Relaxed structures from a DFT study of Si(CH3)3(OCH(CH2N(CH3)2)(CH3)) adsorbed on Ni(111)

They can include metastable forms and reference structures, such as a clean host or a free molecule. Learned potentials proposed many of the starting structures, and made any amorphous part.

A slab (C8H21NNi100OSi, net moment 64.2 μB), relaxed in rev-vdW-DF2 with the first 50 atoms held:
132
Lattice="12.3637 0 0 -6.1818 10.7072 0 0 0 27.5" pbc="T T F"
Ni 0 0 6
Ni 2.473 0 6
Ni 4.946 0 6
Ni 7.418 0 6
Ni 9.891 0 6
Ni -1.236 2.141 6
Ni 1.236 2.141 6
Ni 3.709 2.141 6
Ni 6.182 2.141 6
Ni 8.655 2.141 6
Ni -2.473 4.283 6
Ni 0 4.283 6
Ni 2.473 4.283 6
Ni 4.946 4.283 6
Ni 7.418 4.283 6
Ni -3.709 6.424 6
Ni -1.236 6.424 6
Ni 1.236 6.424 6
Ni 3.709 6.424 6
Ni 6.182 6.424 6
Ni -4.946 8.566 6
Ni -2.473 8.566 6
Ni 0 8.566 6
Ni 2.473 8.566 6
Ni 4.946 8.566 6
Ni 0 1.428 8.019
Ni 2.473 1.428 8.019
Ni 4.946 1.428 8.019
Ni 7.418 1.428 8.019
Ni 9.891 1.428 8.019
Ni -1.236 3.569 8.019
Ni 1.236 3.569 8.019
Ni 3.709 3.569 8.019
Ni 6.182 3.569 8.019
Ni 8.655 3.569 8.019
Ni -2.473 5.71 8.019
Ni 0 5.71 8.019
Ni 2.473 5.71 8.019
Ni 4.946 5.71 8.019
Ni 7.418 5.71 8.019
Ni -3.709 7.852 8.019
Ni -1.236 7.852 8.019
Ni 1.236 7.852 8.019
Ni 3.709 7.852 8.019
Ni 6.182 7.852 8.019
Ni -4.946 9.993 8.019
Ni -2.473 9.993 8.019
Ni 0 9.993 8.019
Ni 2.473 9.993 8.019
Ni 4.946 9.993 8.019
Ni 1.235 0.715 10.029
Ni 3.71 0.716 10.029
Ni 6.188 0.713 10.028
Ni 0.001 2.852 10.03
Ni 2.474 2.856 10.033
Ni 4.946 2.856 10.03
Ni 7.421 2.852 10.027
Ni 9.893 2.855 10.025
Ni -1.233 4.996 10.033
Ni 1.239 4.996 10.033
Ni 3.709 4.997 10.033
Ni 6.182 4.995 10.032
Ni 8.655 4.996 10.033
Ni -2.471 7.137 10.035
Ni 0.003 7.136 10.032
Ni 2.476 7.14 10.032
Ni 4.944 7.138 10.029
Ni 7.419 7.136 10.032
Ni -3.707 9.28 10.032
Ni -1.235 9.279 10.03
Ni 1.239 9.281 10.029
Ni 6.183 9.279 10.024
Ni 8.674 0.703 10.072
Ni 11.11 0.704 10.069
Ni 3.71 9.301 10.07
Ni 0.016 0.001 12.007
Ni 2.474 0.002 12.03
Ni 4.937 0.003 12.02
Ni 7.403 0.005 12.028
Ni 1.237 2.145 12.032
Ni 3.706 2.144 12.031
Ni 6.175 2.148 12.018
Ni -1.232 2.16 12.014
Ni 8.65 2.159 12.011
Ni -2.474 4.292 12.027
Ni 0 4.288 12.034
Ni 2.471 4.285 12.035
Ni 4.941 4.286 12.029
Ni 7.415 4.288 12.031
Ni -3.711 6.426 12.035
Ni -1.239 6.426 12.034
Ni 1.234 6.423 12.033
Ni 3.707 6.423 12.034
Ni 6.18 6.424 12.032
Ni -4.94 8.563 12.023
Ni -2.475 8.568 12.033
Ni -0.008 8.562 12.024
Ni 2.464 8.554 12.018
Ni 4.952 8.551 12.01
Ni 3.705 10.706 12.32
H 7.275 0.208 14.152
N 3.813 10.706 14.447
H 5.94 10.65 14.387
H 10.858 1.923 14.548
H 7.105 3.366 14.478
H 5.148 9.048 14.531
H 4.692 1.273 14.62
H 9.074 1.908 14.633
H 0.413 8.545 14.563
H 2.754 8.906 14.592
C 5.107 10.099 14.854
C 9.984 1.392 14.958
C 2.749 9.882 15.107
C 1.327 10.435 15.144
C 0.347 9.288 15.377
H -0.685 9.659 15.412
C 6.997 3.499 15.571
C 4.636 1.557 15.687
H 3.995 2.452 15.74
H 6.303 4.344 15.718
H 7.979 3.794 15.974
H 5.216 10.148 15.955
H 10.028 1.397 16.062
H 4.13 0.744 16.23
O 7.409 0.684 16.191
H 3.046 9.717 16.162
H 0.576 8.787 16.331
Si 6.328 1.952 16.392
C 6.255 2.19 18.245
H 5.614 3.045 18.507
H 5.852 1.296 18.744
H 7.258 2.383 18.654

A slab (C8H21NNi100OSi, net moment 64.2 μB), relaxed in rev-vdW-DF2 with the first 50 atoms held:
132
Lattice="12.3637 0 0 -6.1818 10.7072 0 0 0 27.5" pbc="T T F"
Ni 0 0 6
Ni 2.473 0 6
Ni 4.946 0 6
Ni 7.418 0 6
Ni 9.891 0 6
Ni -1.236 2.141 6
Ni 1.236 2.141 6
Ni 3.709 2.141 6
Ni 6.182 2.141 6
Ni 8.655 2.141 6
Ni -2.473 4.283 6
Ni 0 4.283 6
Ni 2.473 4.283 6
Ni 4.946 4.283 6
Ni 7.418 4.283 6
Ni -3.709 6.424 6
Ni -1.236 6.424 6
Ni 1.236 6.424 6
Ni 3.709 6.424 6
Ni 6.182 6.424 6
Ni -4.946 8.566 6
Ni -2.473 8.566 6
Ni 0 8.566 6
Ni 2.473 8.566 6
Ni 4.946 8.566 6
Ni 0 1.428 8.019
Ni 2.473 1.428 8.019
Ni 4.946 1.428 8.019
Ni 7.418 1.428 8.019
Ni 9.891 1.428 8.019
Ni -1.236 3.569 8.019
Ni 1.236 3.569 8.019
Ni 3.709 3.569 8.019
Ni 6.182 3.569 8.019
Ni 8.655 3.569 8.019
Ni -2.473 5.71 8.019
Ni 0 5.71 8.019
Ni 2.473 5.71 8.019
Ni 4.946 5.71 8.019
Ni 7.418 5.71 8.019
Ni -3.709 7.852 8.019
Ni -1.236 7.852 8.019
Ni 1.236 7.852 8.019
Ni 3.709 7.852 8.019
Ni 6.182 7.852 8.019
Ni -4.946 9.993 8.019
Ni -2.473 9.993 8.019
Ni 0 9.993 8.019
Ni 2.473 9.993 8.019
Ni 4.946 9.993 8.019
Ni 1.238 0.713 10.033
Ni 3.712 0.716 10.027
Ni 6.181 0.718 10.029
Ni 8.656 0.713 10.03
Ni 11.129 0.714 10.035
Ni 0.001 2.857 10.032
Ni 2.474 2.855 10.025
Ni 7.417 2.855 10.028
Ni 9.893 2.857 10.031
Ni -1.234 4.997 10.032
Ni 1.24 4.997 10.03
Ni 8.653 4.997 10.03
Ni -2.471 7.136 10.033
Ni 0.001 7.137 10.033
Ni 2.474 7.134 10.029
Ni 4.947 7.137 10.024
Ni 7.42 7.135 10.029
Ni -3.706 9.278 10.032
Ni -1.235 9.278 10.03
Ni 1.236 9.277 10.029
Ni 3.709 9.279 10.032
Ni 6.185 9.279 10.033
Ni 4.947 2.875 10.073
Ni 3.729 4.984 10.07
Ni 6.164 4.985 10.07
Ni 9.889 0.001 12.033
Ni 12.361 0.002 12.035
Ni -1.237 2.143 12.033
Ni 1.228 2.14 12.027
Ni 3.695 2.132 12.013
Ni 6.186 2.13 12.029
Ni 8.661 2.141 12.022
Ni -2.472 4.287 12.031
Ni -0.005 4.285 12.033
Ni 2.454 4.281 12.014
Ni 7.431 4.287 12.015
Ni -3.709 6.428 12.034
Ni -1.239 6.426 12.035
Ni 1.231 6.427 12.031
Ni 3.699 6.441 12.008
Ni 6.189 6.442 12.011
Ni -4.946 8.57 12.033
Ni -2.475 8.565 12.03
Ni -0.003 8.566 12.03
Ni 2.469 8.57 12.03
Ni 4.944 8.576 12.024
Ni -3.714 10.706 12.031
Ni -1.241 10.703 12.021
Ni 1.237 10.703 12.021
Ni 4.949 4.282 12.321
H 6.193 1.964 14.154
N 4.901 4.367 14.449
H 3.799 6.187 14.389
H 3.671 0.093 14.492
H 8.557 2.681 14.536
H 5.575 6.385 14.536
H 3.795 2.558 14.635
H 2.817 4.051 14.562
H 6.988 4.452 14.583
H 0.56 9.932 14.63
C 4.712 5.783 14.857
C 3.738 3.602 14.964
C 6.481 2.425 15.142
C 6.173 3.92 15.103
H 8.229 1.16 15.4
C 7.978 2.227 15.36
C -2.562 10.639 15.586
H -2.887 9.596 15.734
C 0.357 9.733 15.698
H -0.038 8.705 15.756
H 2.836 0.592 15.989
H 4.61 5.847 15.958
H 3.718 3.632 16.069
O 5.743 1.824 16.198
H 6.157 4.261 16.158
H 1.316 9.758 16.238
H 8.285 2.699 16.307
Si 5.281 0.224 16.404
C 5.131 0.036 18.258
H -1.41 9.738 18.524
H 4.421 0.768 18.671
H 6.102 0.193 18.751

A slab (C8H21NNi100OSi, net moment 64.2 μB), relaxed in rev-vdW-DF2 with the first 50 atoms held:
132
Lattice="12.3637 0 0 -6.1818 10.7072 0 0 0 27.5" pbc="T T F"
Ni 0 0 6
Ni 2.473 0 6
Ni 4.946 0 6
Ni 7.418 0 6
Ni 9.891 0 6
Ni -1.236 2.141 6
Ni 1.236 2.141 6
Ni 3.709 2.141 6
Ni 6.182 2.141 6
Ni 8.655 2.141 6
Ni -2.473 4.283 6
Ni 0 4.283 6
Ni 2.473 4.283 6
Ni 4.946 4.283 6
Ni 7.418 4.283 6
Ni -3.709 6.424 6
Ni -1.236 6.424 6
Ni 1.236 6.424 6
Ni 3.709 6.424 6
Ni 6.182 6.424 6
Ni -4.946 8.566 6
Ni -2.473 8.566 6
Ni 0 8.566 6
Ni 2.473 8.566 6
Ni 4.946 8.566 6
Ni 0 1.428 8.019
Ni 2.473 1.428 8.019
Ni 4.946 1.428 8.019
Ni 7.418 1.428 8.019
Ni 9.891 1.428 8.019
Ni -1.236 3.569 8.019
Ni 1.236 3.569 8.019
Ni 3.709 3.569 8.019
Ni 6.182 3.569 8.019
Ni 8.655 3.569 8.019
Ni -2.473 5.71 8.019
Ni 0 5.71 8.019
Ni 2.473 5.71 8.019
Ni 4.946 5.71 8.019
Ni 7.418 5.71 8.019
Ni -3.709 7.852 8.019
Ni -1.236 7.852 8.019
Ni 1.236 7.852 8.019
Ni 3.709 7.852 8.019
Ni 6.182 7.852 8.019
Ni -4.946 9.993 8.019
Ni -2.473 9.993 8.019
Ni 0 9.993 8.019
Ni 2.473 9.993 8.019
Ni 4.946 9.993 8.019
Ni 1.238 0.713 10.033
Ni 3.711 0.716 10.027
Ni 6.181 0.717 10.028
Ni 8.656 0.713 10.03
Ni 11.128 0.714 10.035
Ni 0 2.856 10.032
Ni 2.473 2.855 10.025
Ni 7.417 2.855 10.029
Ni 9.892 2.857 10.032
Ni -1.235 4.997 10.033
Ni 1.24 4.997 10.03
Ni 8.652 4.997 10.031
Ni -2.472 7.136 10.033
Ni 0 7.137 10.033
Ni 2.473 7.134 10.029
Ni 4.947 7.137 10.024
Ni 7.42 7.135 10.029
Ni -3.707 9.278 10.032
Ni -1.235 9.278 10.03
Ni 1.236 9.277 10.029
Ni 3.709 9.279 10.032
Ni 6.185 9.279 10.033
Ni 4.947 2.875 10.072
Ni 3.728 4.984 10.07
Ni 6.164 4.985 10.071
Ni 9.888 0.001 12.033
Ni 12.36 0.002 12.035
Ni -1.238 2.143 12.034
Ni 1.227 2.14 12.027
Ni 3.694 2.132 12.012
Ni 6.184 2.13 12.028
Ni 8.66 2.14 12.023
Ni -2.473 4.286 12.033
Ni -0.006 4.285 12.033
Ni 2.453 4.281 12.013
Ni 7.43 4.286 12.017
Ni -3.709 6.428 12.034
Ni -1.24 6.426 12.035
Ni 1.23 6.427 12.031
Ni 3.698 6.442 12.007
Ni 6.188 6.442 12.011
Ni -4.947 8.57 12.033
Ni -2.475 8.564 12.029
Ni -0.003 8.566 12.031
Ni 2.468 8.57 12.03
Ni 4.943 8.576 12.024
Ni -3.714 10.706 12.031
Ni -1.242 10.703 12.019
Ni 1.236 10.703 12.02
Ni 4.947 4.283 12.32
H 6.107 1.929 14.149
N 4.892 4.373 14.448
H 3.853 6.229 14.387
H 3.485 0.162 14.471
H 5.635 6.367 14.534
H 3.722 2.604 14.631
H 8.49 2.561 14.56
H 2.798 4.131 14.552
H 6.98 4.385 14.593
H 0.339 9.88 14.605
C 4.752 5.794 14.855
C 3.701 3.65 14.958
C 6.4 2.375 15.142
C 6.145 3.88 15.107
H 8.099 1.047 15.41
C 7.887 2.123 15.375
C -2.755 10.704 15.564
H -0.311 8.668 15.717
H -3.122 9.675 15.708
C 0.126 9.679 15.67
H 2.67 0.686 15.97
H 4.653 5.863 15.956
H 3.676 3.683 16.063
O 5.629 1.796 16.188
H 6.134 4.218 16.163
H 1.083 9.66 16.212
H 8.199 2.577 16.329
Si 5.1 0.216 16.383
C 4.936 0.021 18.236
H -1.646 9.736 18.492
H 5.911 0.135 18.733
H 4.253 0.777 18.651

A slab (C8H21NNi100OSi, net moment 64.3 μB), relaxed in rev-vdW-DF2 with the first 50 atoms held:
132
Lattice="12.3637 0 0 -6.1818 10.7072 0 0 0 27.5" pbc="T T F"
Ni 0 0 6
Ni 2.473 0 6
Ni 4.946 0 6
Ni 7.418 0 6
Ni 9.891 0 6
Ni -1.236 2.141 6
Ni 1.236 2.141 6
Ni 3.709 2.141 6
Ni 6.182 2.141 6
Ni 8.655 2.141 6
Ni -2.473 4.283 6
Ni 0 4.283 6
Ni 2.473 4.283 6
Ni 4.946 4.283 6
Ni 7.418 4.283 6
Ni -3.709 6.424 6
Ni -1.236 6.424 6
Ni 1.236 6.424 6
Ni 3.709 6.424 6
Ni 6.182 6.424 6
Ni -4.946 8.566 6
Ni -2.473 8.566 6
Ni 0 8.566 6
Ni 2.473 8.566 6
Ni 4.946 8.566 6
Ni 0 1.428 8.019
Ni 2.473 1.428 8.019
Ni 4.946 1.428 8.019
Ni 7.418 1.428 8.019
Ni 9.891 1.428 8.019
Ni -1.236 3.569 8.019
Ni 1.236 3.569 8.019
Ni 3.709 3.569 8.019
Ni 6.182 3.569 8.019
Ni 8.655 3.569 8.019
Ni -2.473 5.71 8.019
Ni 0 5.71 8.019
Ni 2.473 5.71 8.019
Ni 4.946 5.71 8.019
Ni 7.418 5.71 8.019
Ni -3.709 7.852 8.019
Ni -1.236 7.852 8.019
Ni 1.236 7.852 8.019
Ni 3.709 7.852 8.019
Ni 6.182 7.852 8.019
Ni -4.946 9.993 8.019
Ni -2.473 9.993 8.019
Ni 0 9.993 8.019
Ni 2.473 9.993 8.019
Ni 4.946 9.993 8.019
Ni 3.71 0.712 10.025
Ni 6.184 0.713 10.035
Ni 8.655 0.714 10.035
Ni 11.128 0.713 10.027
Ni 4.946 2.855 10.027
Ni 7.42 2.856 10.034
Ni 9.894 2.855 10.029
Ni -1.236 4.994 10.028
Ni 1.237 4.996 10.025
Ni 3.711 4.994 10.026
Ni 6.185 4.997 10.031
Ni 8.655 4.997 10.033
Ni -2.473 7.137 10.033
Ni 0 7.138 10.033
Ni 2.475 7.138 10.034
Ni 4.948 7.137 10.033
Ni 7.42 7.137 10.032
Ni -3.71 9.28 10.028
Ni -1.236 9.278 10.034
Ni 1.238 9.279 10.036
Ni 3.711 9.278 10.034
Ni 6.185 9.28 10.029
Ni 1.237 0.732 10.068
Ni 0.018 2.844 10.068
Ni 2.457 2.844 10.063
Ni 7.416 0.001 12.037
Ni 3.728 2.134 12.007
Ni 6.184 2.143 12.034
Ni 8.649 2.143 12.034
Ni 11.106 2.136 12.015
Ni -0.008 4.301 12.011
Ni 2.474 4.304 12.005
Ni 4.949 4.286 12.021
Ni 7.416 4.285 12.034
Ni 9.885 4.285 12.027
Ni -1.242 6.428 12.03
Ni 1.233 6.431 12.031
Ni 3.71 6.428 12.032
Ni 6.181 6.425 12.032
Ni 8.651 6.425 12.034
Ni -2.474 8.564 12.033
Ni -0.002 8.568 12.033
Ni 2.47 8.568 12.033
Ni 4.942 8.565 12.033
Ni 7.415 8.563 12.027
Ni -3.698 10.695 12.012
Ni -1.233 10.704 12.033
Ni 3.701 10.705 12.035
Ni 6.165 10.695 12.015
Ni 1.23 2.14 12.279
H 2.571 3.841 14.281
N 1.279 2.177 14.408
H 3.368 2.252 14.397
H 0.372 0.272 14.561
H 2.16 0.253 14.586
H -0.816 2.373 14.593
H 0.08 3.922 14.564
H 3.894 5.956 14.644
H 0.766 6.189 14.563
C 2.543 2.866 14.806
C 1.267 0.792 14.936
C 0.091 2.889 14.94
H 3.735 7.538 15.417
C 0.748 6.53 15.615
C 3.8 6.456 15.625
H 0.718 7.631 15.589
H 4.799 3.911 15.837
H 1.24 0.787 16.04
H 0.108 2.911 16.044
H -0.192 6.175 16.067
H 4.728 6.277 16.189
C 2.808 3.132 16.301
H 4.774 2.221 16.384
C 4.317 3.21 16.534
Si 2.255 5.932 16.554
O 2.115 4.279 16.771
H 2.417 2.291 16.901
H 4.521 3.537 17.563
H 2.278 7.764 18.238
C 2.262 6.664 18.278
H 3.144 6.332 18.846
H 1.366 6.358 18.838
